Relaxed structures from a DFT study of N on As's site at the extrinsic stacking fault on (111) in GaAs (F-43m)

They can include metastable forms, forms that only their symmetry keeps from distorting, and reference structures, such as a clean host or a free molecule. Many lattices were held, and may come from another functional. Learned potentials proposed many of the starting structures, and made any amorphous part.

A periodic cell with the fault and a point defect at one site (83 As, 84 Ga and 1 N atoms), relaxed in r2SCAN:
168
Lattice="12.0318 -6.9465 0 0 13.8931 0 0 0 22.9622" pbc="T T T"
As 6.017 -3.468 2.441
As 10.032 -3.478 2.44
As 4.011 -0.003 2.442
As 8.025 -0.003 2.442
As 2.004 3.473 2.441
As 6.018 3.473 2.442
As 10.021 3.468 2.441
As 0.007 6.942 2.441
As 4.011 6.949 2.442
As 8.016 6.942 2.44
As 12.029 6.943 2.441
As 2.005 10.425 2.441
Ga 8.022 -4.632 3.256
Ga 2.004 -1.15 3.274
Ga 6.019 -1.15 3.275
Ga 10.031 -1.161 3.26
Ga 0.007 2.308 3.273
Ga 4.011 2.315 3.251
Ga 8.016 2.308 3.274
Ga 2.014 5.785 3.274
Ga 6.008 5.785 3.274
Ga 10.023 5.785 3.26
Ga 0.001 9.261 3.256
Ga 4.011 9.266 3.261
As 8.022 -4.632 5.714
As 10.029 -1.16 5.717
As 2.007 -1.141 5.74
As 6.015 -1.141 5.74
As 0.017 2.307 5.739
As 4.011 2.315 5.713
As 8.006 2.307 5.74
As 2.02 5.778 5.74
As 6.002 5.778 5.739
As 10.025 5.787 5.717
As 0.001 9.261 5.714
As 4.011 9.264 5.717
Ga 10.029 -5.789 6.542
Ga 4.011 -2.314 6.547
Ga 8.021 -2.315 6.542
Ga 10.025 1.158 6.542
Ga 0.003 4.629 6.547
Ga 8.021 4.63 6.546
Ga 2.007 8.102 6.542
Ga 6.017 8.102 6.542
Ga 0.002 11.578 6.542
Ga 2.038 1.175 6.6
Ga 5.985 1.176 6.601
Ga 4.012 4.594 6.6
As 10.027 -5.79 9.012
As 4.011 -2.304 9.013
As 8.023 -2.315 9.012
As 10.027 1.156 9.012
As 0.011 4.625 9.013
As 8.011 4.625 9.012
As 2.007 8.105 9.012
As 6.016 8.105 9.012
As -0.001 11.578 9.012
As 2.062 1.19 9.1
As 5.96 1.19 9.1
As 4.012 4.567 9.1
Ga 8.022 -4.631 9.836
Ga 10.036 -1.164 9.819
Ga 1.998 -1.148 9.833
Ga 6.023 -1.147 9.833
Ga 0.006 2.304 9.833
Ga 8.016 2.304 9.833
Ga 2.018 5.789 9.833
Ga 6.004 5.79 9.833
Ga 10.017 5.783 9.819
Ga 0 9.261 9.836
Ga 4.011 9.273 9.819
Ga 4.01 2.315 10.21
As 8.023 -4.631 12.289
As 10.039 -1.165 12.269
As 2.056 -1.065 12.277
As 5.966 -1.065 12.277
As 0.108 2.313 12.277
N 4.011 2.314 12.282
As 7.915 2.313 12.277
As 2.061 5.699 12.276
As 5.962 5.698 12.276
As 10.014 5.781 12.269
As 0 9.262 12.29
As 4.011 9.277 12.269
Ga 4.011 0.357 12.977
Ga 2.317 3.294 12.977
Ga 5.704 3.294 12.977
Ga 10.085 -3.483 13.098
Ga 5.996 -3.419 13.098
Ga 8.025 -0.002 13.076
Ga 9.968 3.463 13.098
Ga 0.037 6.901 13.098
Ga 7.984 6.902 13.098
Ga 12.028 6.944 13.076
Ga 4.011 6.951 13.076
Ga 2.025 10.474 13.098
As 8.033 -0.007 15.547
As 4.011 0.07 15.485
As 2.067 3.438 15.484
As 5.956 3.438 15.484
As 12.021 6.94 15.548
As 4.011 6.959 15.547
As 6.015 -3.458 15.564
As 10.042 -3.479 15.564
As 10.012 3.467 15.564
As 0.013 6.937 15.564
As 8.009 6.937 15.564
As 2.007 10.435 15.564
Ga 2.021 -1.127 16.344
Ga 6.002 -1.127 16.344
Ga 0.035 2.313 16.344
Ga 7.988 2.313 16.345
Ga 2.026 5.761 16.343
Ga 5.998 5.761 16.344
Ga 8.022 -4.631 16.375
Ga 10.034 -1.162 16.383
Ga 10.02 5.785 16.383
Ga 0 9.262 16.375
Ga 4.011 9.27 16.383
Ga 4.012 2.316 16.45
As 8.021 -4.632 18.833
As 10.027 -1.159 18.838
As 2.015 -1.149 18.815
As 6.006 -1.149 18.815
As 0.014 2.318 18.814
As 8.008 2.318 18.815
As 2.009 5.774 18.814
As 6.012 5.774 18.815
As 10.027 5.788 18.838
As 0 9.261 18.834
As 4.011 9.261 18.838
As 4.011 2.314 18.886
Ga 10.035 -5.784 19.646
Ga 8.013 -2.312 19.646
Ga 10.019 1.162 19.647
Ga 2.005 8.093 19.646
Ga 6.017 8.093 19.647
Ga 0.009 11.581 19.646
Ga 4.011 -2.312 19.653
Ga 2 1.154 19.67
Ga 6.022 1.153 19.671
Ga 0.005 4.628 19.652
Ga 4.011 4.637 19.67
Ga 8.018 4.628 19.652
As 10.028 -5.79 22.111
As 4.011 -2.316 22.114
As 8.02 -2.316 22.112
As 2.003 1.155 22.127
As 6.02 1.154 22.128
As 10.026 1.157 22.112
As 0.002 4.629 22.113
As 4.011 4.633 22.127
As 8.02 4.629 22.114
As 2.006 8.101 22.112
As 6.016 8.102 22.112
As 0.001 11.577 22.112
Ga 6.017 -3.473 22.939
Ga 10.028 -3.476 22.938
Ga 4.011 -0.003 22.944
Ga 8.024 -0.003 22.945
Ga 2.004 3.473 22.943
Ga 6.018 3.473 22.943
Ga 10.026 3.471 22.938
Ga 0.003 6.945 22.938
Ga 4.011 6.948 22.945
Ga 8.02 6.945 22.938
Ga 12.03 6.944 22.944
Ga 2.006 10.42 22.938

A periodic cell with the fault and a point defect at one site (83 As, 84 Ga and 1 N atoms), relaxed in r2SCAN:
168
Lattice="12.0318 -6.9465 0 0 13.8931 0 0 0 22.9622" pbc="T T T"
Ga 10.044 -3.483 0.01
Ga 6.004 3.464 0.011
Ga 2.008 10.436 0.011
As 6.023 -3.478 2.436
As 8.029 -0.004 2.437
As 10.02 3.469 2.437
As 8.014 6.942 2.437
As 0 6.954 2.436
As 4.011 6.954 2.437
As 10.054 -3.49 2.48
As 0.002 0 2.459
As 4.011 0 2.459
As 2.006 3.471 2.459
As 5.989 3.457 2.481
As 2.006 10.451 2.48
Ga 6.024 -1.162 3.255
Ga 10.035 -1.16 3.264
Ga 2.006 -1.116 3.328
Ga 0.036 2.295 3.328
Ga 3.975 2.294 3.329
Ga 8.016 2.31 3.264
Ga 12.031 2.323 3.264
Ga 2.006 5.797 3.255
Ga 6.009 5.786 3.265
Ga 10.02 5.785 3.255
Ga 4.013 9.269 3.264
Ga 8.027 9.256 3.264
As 6.02 -1.161 5.706
As 10.034 -1.158 5.719
As 8.015 2.308 5.72
As 12.027 2.323 5.72
As 2.004 5.795 5.706
As 6.006 5.788 5.72
As 10.02 5.786 5.706
As 4.013 9.269 5.72
As 8.024 9.255 5.719
As 2.004 -1.099 5.816
As 0.05 2.286 5.816
As 3.958 2.285 5.816
Ga 4.014 -2.307 6.545
Ga 8.026 -2.318 6.531
Ga 6.01 1.149 6.545
Ga 10.026 1.158 6.544
Ga 0.009 4.631 6.544
Ga 4 4.63 6.545
Ga 8.015 4.628 6.531
Ga 12.026 4.64 6.544
Ga 2.005 8.11 6.531
Ga 6.015 8.104 6.544
Ga 10.03 8.096 6.544
Ga 2.004 1.157 6.925
As 10.132 -5.799 9.004
As 8.034 -2.323 9
As 3.964 -2.218 9.005
As 5.907 1.148 9.005
N 2.004 1.157 9.008
As 10.025 1.158 9.011
As 0.061 4.543 9.005
As 3.947 4.542 9.005
As 8.005 4.623 9
As 2.004 8.12 9
As 6.015 8.104 9.011
As 0.043 11.675 9.005
Ga 2.003 -0.799 9.696
Ga 0.309 2.135 9.696
Ga 3.697 2.135 9.696
Ga 8.077 -4.647 9.816
Ga 6.021 -1.162 9.814
Ga 10.067 -1.2 9.816
Ga 7.962 2.3 9.817
Ga 5.971 5.746 9.817
Ga 2.004 5.796 9.814
Ga 10.017 5.785 9.814
Ga 0.014 9.32 9.817
Ga 3.994 9.319 9.817
As 2.005 -1.093 12.185
As 0.057 2.282 12.185
As 3.953 2.282 12.186
As 6.01 -1.155 12.269
As 10.039 -1.161 12.265
As 8.011 2.306 12.266
As 12.028 2.328 12.266
As 2.005 5.782 12.269
As 6.003 5.785 12.266
As 10.031 5.791 12.269
As 4.014 9.274 12.266
As 8.03 9.253 12.266
Ga 10.065 -3.496 13.031
Ga 5.976 3.451 13.031
Ga 2.005 10.463 13.032
Ga 6.025 -3.467 13.09
Ga 0.011 0.006 13.097
Ga 3.998 0.006 13.098
Ga 8.019 -0.013 13.09
Ga 2.005 3.458 13.098
Ga 10.016 3.48 13.09
Ga 8.022 6.934 13.09
Ga 0.011 6.951 13.09
Ga 3.999 6.951 13.091
As 10.048 -3.486 15.522
As 5.997 3.461 15.522
As 2.006 10.442 15.523
As 6.025 -3.474 15.562
As 4.013 -0.001 15.568
As 8.027 -0.007 15.562
As 2.007 3.474 15.568
As 10.02 3.472 15.562
As 8.018 6.939 15.562
As 0.005 6.953 15.561
As 4.009 6.953 15.562
As 0 13.891 15.568
Ga 8.037 -4.633 16.37
Ga 2.007 -1.155 16.39
Ga 6.022 -1.16 16.39
Ga 10.037 -1.171 16.37
Ga 0.005 2.313 16.389
Ga 4.009 2.313 16.39
Ga 8.008 2.314 16.37
Ga 2.007 5.793 16.39
Ga 6.009 5.776 16.371
Ga 10.024 5.786 16.389
Ga 0.008 9.274 16.37
Ga 4.006 9.275 16.371
As 8.031 -4.632 18.833
As 2.007 -1.159 18.848
As 10.033 -1.166 18.833
As 0.002 2.314 18.848
As 4.013 2.314 18.848
As 8.016 2.314 18.833
As 6.014 5.781 18.834
As 0.006 9.267 18.833
As 4.009 9.268 18.834
As 6.022 -1.161 18.851
As 2.007 5.792 18.852
As 10.025 5.785 18.851
Ga 10.029 1.157 19.644
Ga 6.019 8.103 19.644
Ga 10.03 -5.791 19.67
Ga 4.013 -2.315 19.671
Ga 8.032 -2.321 19.669
Ga 2.008 1.157 19.669
Ga 6.017 1.156 19.671
Ga 0.004 4.629 19.671
Ga 4.011 4.63 19.671
Ga 8.016 4.625 19.669
Ga 2.008 8.113 19.67
Ga 0.002 11.578 19.671
As 4.014 -2.314 22.133
As 8.037 -2.324 22.133
As 2.007 1.157 22.129
As 6.017 1.155 22.133
As 10.029 1.157 22.107
As 0.005 4.63 22.132
As 4.01 4.63 22.133
As 8.01 4.622 22.133
As 2.007 8.119 22.133
As 6.018 8.103 22.107
As 10.03 8.101 22.132
As 0.001 11.579 22.132
Ga 6.023 -3.477 22.941
Ga 8.029 -0.003 22.941
Ga 10.024 3.469 22.941
Ga 8.018 6.943 22.941
Ga 0.002 6.952 22.941
Ga 4.013 6.952 22.942
Ga 0.005 0.001 22.957
Ga 4.01 0.001 22.957
Ga 2.007 3.469 22.957

A periodic cell with the fault and a point defect at one site (83 As, 84 Ga and 1 N atoms), relaxed in r2SCAN:
168
Lattice="12.0318 -6.9465 0 0 13.8931 0 0 0 22.9622" pbc="T T T"
As 6.009 -3.47 2.421
As 10.027 -3.473 2.428
As 0 0 2.436
As 4.011 -0.001 2.428
As 8.021 0 2.445
As 2.005 3.473 2.428
As 6.023 3.477 2.421
As 10.026 3.473 2.427
As 0 6.938 2.421
As 4.011 6.946 2.445
As 8.021 6.945 2.427
As 2.006 10.42 2.428
Ga 8.019 -4.63 3.245
Ga 4.014 2.317 3.245
Ga 0 9.259 3.245
Ga 2.007 -1.159 3.254
Ga 6.012 -1.16 3.259
Ga 10.031 -1.161 3.259
Ga 0 2.316 3.254
Ga 8.022 2.32 3.259
Ga 2.002 5.785 3.259
Ga 6.021 5.787 3.259
Ga 10.026 5.788 3.254
Ga 4.01 9.267 3.259
As 8.022 -4.632 5.709
As 2.003 -1.157 5.715
As 6.008 -1.161 5.72
As 10.033 -1.164 5.72
As 0 2.313 5.715
As 4.01 2.315 5.709
As 8.023 2.323 5.72
As 1.999 5.782 5.72
As 6.024 5.786 5.72
As 10.029 5.789 5.715
As 0 9.262 5.709
As 4.009 9.27 5.72
Ga 10.029 -5.791 6.545
Ga 8.019 -2.315 6.537
Ga 2.003 1.156 6.545
Ga 6.018 1.159 6.537
Ga 10.028 1.155 6.537
Ga 4.014 4.632 6.537
Ga 2.005 8.101 6.537
Ga 6.014 8.106 6.537
Ga 0 11.58 6.545
Ga 3.999 -2.309 6.566
Ga 0.001 4.617 6.566
Ga 8.034 4.638 6.566
As 10.027 -5.79 9.024
As 3.983 -2.3 9.049
As 8.015 -2.314 9.008
As 2.004 1.157 9.024
As 6.021 1.162 9.007
As 10.028 1.15 9.007
As 0 4.598 9.049
As 4.017 4.632 9.007
As 8.049 4.646 9.049
As 2.003 8.097 9.007
As 6.011 8.108 9.008
As 0 11.578 9.024
Ga 8.015 -4.629 9.828
Ga 6.01 -1.153 9.835
Ga 10.024 -1.166 9.835
Ga 4.016 2.318 9.828
Ga 8.028 2.317 9.835
Ga 2.007 5.78 9.835
Ga 6.021 5.793 9.835
Ga -0.001 9.255 9.828
Ga 4.003 9.263 9.835
Ga 1.968 -1.138 9.896
Ga 0 2.272 9.896
Ga 10.063 5.809 9.896
As 8.017 -4.629 12.276
As 6.011 -1.152 12.288
As 10.023 -1.166 12.288
As 4.016 2.318 12.276
As 8.03 2.315 12.288
As 2.009 5.781 12.288
As 6.021 5.795 12.288
As 0 9.256 12.276
As 4.002 9.262 12.288
As 1.954 -1.129 12.382
As 0 2.255 12.382
As 10.078 5.818 12.382
Ga 6.011 -3.471 13.098
Ga 10.022 -3.483 13.112
Ga 4.005 0.007 13.112
Ga 8.021 -0.001 13.111
Ga 2.01 3.464 13.112
Ga 6.021 3.475 13.098
Ga 10.036 3.473 13.112
Ga 0 6.94 13.098
Ga 4.01 6.946 13.111
Ga 8.027 6.954 13.112
Ga 1.995 10.419 13.112
Ga 0 -0.001 13.491
As 10.071 -3.571 15.573
As 6.002 -3.466 15.568
N 0.002 -0.001 15.574
As 3.905 0.01 15.573
As 8.021 0 15.579
As 1.961 3.375 15.572
As 6.03 3.481 15.568
As 10.089 3.56 15.572
As 0 6.93 15.568
As 4.011 6.945 15.579
As 8.129 6.956 15.572
As 1.944 10.506 15.573
Ga 1.696 -0.979 16.262
Ga 0.001 1.956 16.261
Ga 10.339 5.968 16.261
Ga 8.014 -4.627 16.384
Ga 10.042 -1.216 16.385
Ga 5.959 -1.143 16.385
Ga 4.019 2.32 16.384
Ga 8.064 2.358 16.385
Ga 1.99 5.731 16.385
Ga 6.075 5.804 16.384
Ga 0.001 9.253 16.384
Ga 3.969 9.303 16.385
As 8.025 -4.634 18.843
As 10.024 -1.171 18.836
As 1.948 -1.125 18.753
As 6.007 -1.15 18.836
As 0 2.249 18.752
As 4.007 2.313 18.843
As 8.033 2.319 18.836
As 2.008 5.776 18.836
As 6.025 5.797 18.836
As 10.084 5.821 18.751
As 0 9.265 18.843
As 3.998 9.265 18.836
Ga 3.972 -2.294 19.597
Ga 0 4.586 19.597
Ga 8.06 4.653 19.596
Ga 10.039 -5.796 19.658
Ga 8.013 -2.32 19.657
Ga 1.994 1.15 19.659
Ga 6.017 1.167 19.657
Ga 10.035 1.152 19.657
Ga 4.02 4.627 19.657
Ga 1.998 8.098 19.657
Ga 6.015 8.114 19.657
Ga 0 11.591 19.659
As 10.028 -5.79 22.114
As 3.99 -2.304 22.074
As 8.016 -2.313 22.116
As 2.004 1.156 22.115
As 6.021 1.16 22.115
As 10.027 1.152 22.115
As 0 4.607 22.074
As 4.016 4.633 22.115
As 8.042 4.642 22.073
As 2.005 8.098 22.115
As 6.011 8.106 22.115
As 0 11.579 22.115
Ga 6 -3.464 22.917
Ga 10.027 -3.475 22.929
Ga 0 0 22.94
Ga 4.01 0 22.929
Ga 8.022 0 22.945
Ga 2.006 3.472 22.929
Ga 6.033 3.482 22.917
Ga 10.027 3.473 22.929
Ga 0 6.927 22.917
Ga 4.011 6.946 22.945
Ga 8.022 6.947 22.929
Ga 2.005 10.42 22.929

A periodic cell with the fault and a point defect at one site (83 As, 84 Ga and 1 N atoms), relaxed in r2SCAN:
168
Lattice="12.0318 -6.9465 0 0 13.8931 0 0 0 22.9622" pbc="T T T"
Ga 4.011 0.044 0.047
Ga 2.043 3.453 0.047
Ga 5.98 3.453 0.047
As 6.017 -3.472 2.445
As 10.026 -3.474 2.444
As 0.008 0.005 2.441
As 8.012 0.006 2.441
As 10.026 3.472 2.444
As 0.001 6.948 2.444
As 4.01 6.937 2.441
As 8.019 6.948 2.445
As 2.004 10.422 2.444
As 4.01 0.067 2.534
As 2.061 3.441 2.534
As 5.959 3.441 2.534
Ga 10.019 -1.152 3.245
Ga 10.034 5.794 3.246
Ga 4.011 9.254 3.246
Ga 8.021 -4.63 3.268
Ga 2.017 -1.156 3.262
Ga 6.003 -1.156 3.262
Ga 0.006 2.327 3.262
Ga 8.015 2.327 3.262
Ga 1.999 5.779 3.262
Ga 6.021 5.779 3.262
Ga 0 9.263 3.268
Ga 4.01 2.317 3.645
As 8.021 -4.631 5.723
As 10.014 -1.151 5.699
As 2.06 -1.065 5.709
As 5.961 -1.066 5.709
As 0.106 2.318 5.708
N 4.01 2.316 5.718
As 7.915 2.318 5.708
As 2.056 5.697 5.708
As 5.964 5.696 5.709
As 10.038 5.796 5.699
As 4.01 9.248 5.699
As -0.001 9.263 5.723
Ga 2.315 1.338 6.412
Ga 5.705 1.338 6.412
Ga 4.01 4.274 6.412
Ga 10.084 -5.779 6.53
Ga 7.984 -2.27 6.53
Ga 12.028 -2.313 6.508
Ga 9.969 1.167 6.53
Ga 8.025 4.634 6.509
Ga 5.995 8.05 6.53
Ga 2.026 8.051 6.53
Ga 0.037 11.624 6.53
Ga 4.011 11.574 6.508
As 2.067 1.193 8.918
As 5.956 1.193 8.918
As 4.011 4.56 8.918
As 10.042 -5.783 8.996
As 8.009 -2.306 8.996
As 12.022 -2.309 8.98
As 10.012 1.163 8.996
As 8.033 4.637 8.981
As 2.008 8.088 8.996
As 6.014 8.088 8.996
As 0.013 11.587 8.996
As 4.011 11.564 8.98
Ga 8.021 -4.632 9.806
Ga 10.019 -1.154 9.815
Ga 2.025 -1.13 9.777
Ga 5.998 -1.13 9.777
Ga 0.034 2.317 9.777
Ga 7.988 2.317 9.777
Ga 2.021 5.758 9.777
Ga 6.001 5.758 9.777
Ga 10.034 5.792 9.815
Ga 0 9.261 9.806
Ga 4.011 9.253 9.816
Ga 4.011 2.315 9.883
As 2.009 -1.143 12.245
As 6.014 -1.144 12.245
As 0.016 2.309 12.245
As 8.007 2.309 12.245
As 2.018 5.778 12.245
As 6.005 5.777 12.245
As 8.022 -4.632 12.262
As 10.028 -1.159 12.269
As 4.012 2.314 12.316
As 10.028 5.788 12.269
As 0.001 9.261 12.262
As 4.012 9.261 12.269
Ga 6.017 -3.463 13.079
Ga 10.037 -3.481 13.079
Ga 0.004 0 13.093
Ga 4.011 -0.008 13.106
Ga 8.019 0 13.093
Ga 2 3.475 13.106
Ga 6.022 3.475 13.106
Ga 10.017 3.465 13.079
Ga 0.011 6.94 13.079
Ga 4.011 6.942 13.093
Ga 8.011 6.94 13.079
Ga 2.005 10.431 13.079
As 6.018 -3.468 15.557
As 10.033 -3.478 15.557
As 4.012 -0.004 15.577
As 8.025 -0.002 15.57
As 2.004 3.474 15.577
As 6.02 3.474 15.576
As 10.023 3.469 15.557
As 0.007 6.944 15.556
As 4.012 6.949 15.57
As 8.017 6.944 15.557
As 2.005 10.426 15.557
As -0.001 13.891 15.57
Ga 8.023 -4.632 16.379
Ga 2.005 -1.158 16.398
Ga 6.019 -1.158 16.398
Ga 10.036 -1.163 16.388
Ga 0.001 2.314 16.398
Ga 4.012 2.315 16.393
Ga 8.024 2.314 16.398
Ga 2.008 5.79 16.398
Ga 6.017 5.79 16.398
Ga 10.02 5.784 16.388
Ga 0.002 9.261 16.379
Ga 4.012 9.271 16.388
As 8.022 -4.631 18.84
As 0.001 9.262 18.84
As 2.004 -1.156 18.858
As 6.018 -1.157 18.858
As 10.04 -1.165 18.853
As 0.001 2.313 18.858
As 4.012 2.316 18.852
As 8.022 2.313 18.857
As 2.008 5.79 18.857
As 6.014 5.79 18.858
As 10.015 5.781 18.854
As 4.011 9.276 18.854
Ga 4.011 -2.301 19.696
Ga 8.028 -2.317 19.668
Ga 2.009 1.16 19.679
Ga 6.014 1.159 19.679
Ga 10.031 1.154 19.668
Ga 0.014 4.624 19.696
Ga 4.011 4.628 19.679
Ga 8.009 4.624 19.696
Ga 12.027 4.629 19.668
Ga 2.008 8.11 19.668
Ga 6.015 8.11 19.668
Ga 10.023 8.1 19.668
As 8.027 -2.316 22.126
As 2.007 1.159 22.141
As 6.015 1.159 22.141
As 10.03 1.154 22.126
As 4.011 4.63 22.141
As 12.026 4.63 22.126
As 2.007 8.11 22.126
As 6.014 8.11 22.126
As 10.022 8.1 22.126
As 4.011 -2.284 22.166
As 0.027 4.616 22.166
As 7.995 4.616 22.166
Ga 8.024 -0.001 22.95
Ga 12.029 6.946 22.95
Ga 4.011 6.95 22.95
Ga 6.018 -3.467 22.951
Ga 10.031 -3.477 22.951
Ga 10.023 3.469 22.951
Ga 0.006 6.946 22.951
Ga 8.015 6.946 22.951
Ga 2.004 10.426 22.951

A periodic cell with the fault and a point defect at one site (83 As, 84 Ga and 1 N atoms), relaxed in r2SCAN:
168
Lattice="12.0318 -6.9465 0 0 13.8931 0 0 0 22.9622" pbc="T T T"
Ga 0 0.001 0.366
As 10.076 -3.565 2.435
As 6.005 -3.467 2.432
N -0.001 0 2.439
As 3.905 0.003 2.435
As 8.021 0.001 2.443
As 1.954 3.381 2.435
As 6.026 3.48 2.432
As 10.08 3.564 2.435
As 0 6.935 2.432
As 4.01 6.947 2.443
As 8.125 6.949 2.435
As 1.951 10.51 2.435
Ga 1.696 -0.979 3.128
Ga 0 1.96 3.129
Ga 10.335 5.968 3.129
Ga 8.02 -4.63 3.236
Ga 10.043 -1.211 3.248
Ga 5.961 -1.145 3.248
Ga 4.012 2.317 3.236
Ga 8.06 2.358 3.248
Ga 1.988 5.735 3.248
Ga 6.071 5.802 3.248
Ga 0 9.262 3.236
Ga 3.972 9.304 3.248
As 1.949 -1.125 5.618
As 0.001 2.25 5.619
As 10.084 5.822 5.619
As 8.028 -4.634 5.696
As 10.024 -1.169 5.699
As 6.008 -1.149 5.699
As 4.006 2.312 5.697
As 8.033 2.319 5.699
As 2.009 5.777 5.699
As 6.025 5.798 5.699
As 0.001 9.269 5.697
As 4 9.265 5.699
Ga 10.039 -5.795 6.529
Ga 3.974 -2.294 6.465
Ga 8.013 -2.323 6.522
Ga 1.995 1.152 6.529
Ga 6.014 1.169 6.523
Ga 10.039 1.154 6.523
Ga 0.001 4.588 6.465
Ga 4.02 4.623 6.523
Ga 8.059 4.653 6.465
Ga 1.995 8.101 6.522
Ga 6.019 8.116 6.523
Ga 0.001 11.591 6.529
As 10.028 -5.789 8.999
As 3.992 -2.305 8.956
As 8.016 -2.315 8.994
As 2.007 1.157 8.998
As 6.021 1.163 8.994
As 10.031 1.151 8.994
As 0.001 4.608 8.956
As 4.019 4.631 8.994
As 8.042 4.642 8.956
As 2.004 8.097 8.994
As 6.013 8.109 8.994
As 0.002 11.577 8.998
Ga 8.02 -4.631 9.818
Ga 2.004 -1.157 9.821
Ga 6.003 -1.159 9.805
Ga 10.034 -1.17 9.805
Ga 0.001 2.311 9.821
Ga 4.014 2.316 9.818
Ga 8.029 2.327 9.805
Ga 1.999 5.776 9.805
Ga 6.031 5.788 9.805
Ga 10.03 5.79 9.821
Ga 0.001 9.259 9.818
Ga 4.005 9.273 9.805
As 8.025 -4.633 12.275
As 2.007 -1.159 12.277
As 6.012 -1.162 12.267
As 10.034 -1.162 12.267
As 0.002 2.315 12.277
As 4.011 2.314 12.275
As 8.023 2.322 12.267
As 2.001 5.784 12.267
As 6.024 5.785 12.267
As 10.028 5.788 12.277
As 0.002 9.263 12.275
As 4.012 9.268 12.267
Ga 6.021 -3.476 13.105
Ga 10.028 -3.475 13.105
Ga 0.002 -0.001 13.102
Ga 4.011 0 13.105
Ga 8.023 -0.001 13.084
Ga 2.007 3.471 13.105
Ga 6.014 3.47 13.106
Ga 10.029 3.473 13.105
Ga 0.002 6.949 13.105
Ga 4.012 6.946 13.084
Ga 8.024 6.946 13.105
Ga 2.006 10.419 13.105
As 6.028 -3.48 15.583
As 10.03 -3.474 15.58
As 0.002 -0.001 15.576
As 4.011 -0.002 15.58
As 8.023 -0.001 15.561
As 2.005 3.472 15.58
As 6.007 3.466 15.583
As 10.027 3.475 15.58
As 4.012 6.946 15.561
As 8.024 6.944 15.58
As 0.002 6.958 15.583
As 2.008 10.421 15.58
Ga 8.036 -4.639 16.421
Ga 2.004 -1.157 16.405
Ga 6.021 -1.16 16.395
Ga 10.028 -1.154 16.395
Ga 0.002 2.312 16.405
Ga 4 2.308 16.422
Ga 8.02 2.313 16.395
Ga 2.007 5.792 16.395
Ga 6.014 5.786 16.395
Ga 10.031 5.79 16.405
Ga 0.002 9.276 16.422
Ga 4.016 9.26 16.395
As 8.047 -4.646 18.891
As 2.005 -1.158 18.868
As 6.02 -1.162 18.852
As 10.028 -1.154 18.852
As 0 2.314 18.867
As 3.985 2.3 18.891
As 8.017 2.314 18.852
As 2.004 5.793 18.852
As 6.013 5.785 18.852
As 10.028 5.789 18.867
As 0 9.292 18.891
As 4.016 9.26 18.852
Ga 10.063 -5.81 19.734
Ga 4.014 -2.318 19.676
Ga 8.027 -2.317 19.676
Ga 1.97 1.137 19.734
Ga 6.013 1.154 19.676
Ga 10.026 1.163 19.676
Ga 0.001 4.634 19.676
Ga 4.006 4.629 19.676
Ga 8.019 4.629 19.676
Ga 2.007 8.109 19.676
Ga 6.02 8.1 19.676
Ga 0 11.619 19.734
As 4.002 -2.311 22.13
As 8.021 -2.315 22.131
As 6.015 1.157 22.131
As 10.026 1.159 22.131
As -0.001 4.622 22.13
As 4.009 4.631 22.131
As 8.028 4.635 22.13
As 2.005 8.105 22.132
As 6.016 8.104 22.131
As 10.082 -5.821 22.221
As 1.949 1.126 22.221
As -0.001 11.642 22.221
Ga 6.009 -3.469 22.938
Ga 6.022 3.477 22.938
Ga 0 6.939 22.938
Ga 10.02 -3.484 22.95
Ga 4.004 0.011 22.951
Ga 8.021 0 22.951
Ga 2.011 3.463 22.951
Ga 10.039 3.473 22.95
Ga 4.011 6.947 22.951
Ga 8.027 6.957 22.95
Ga 1.993 10.42 22.951
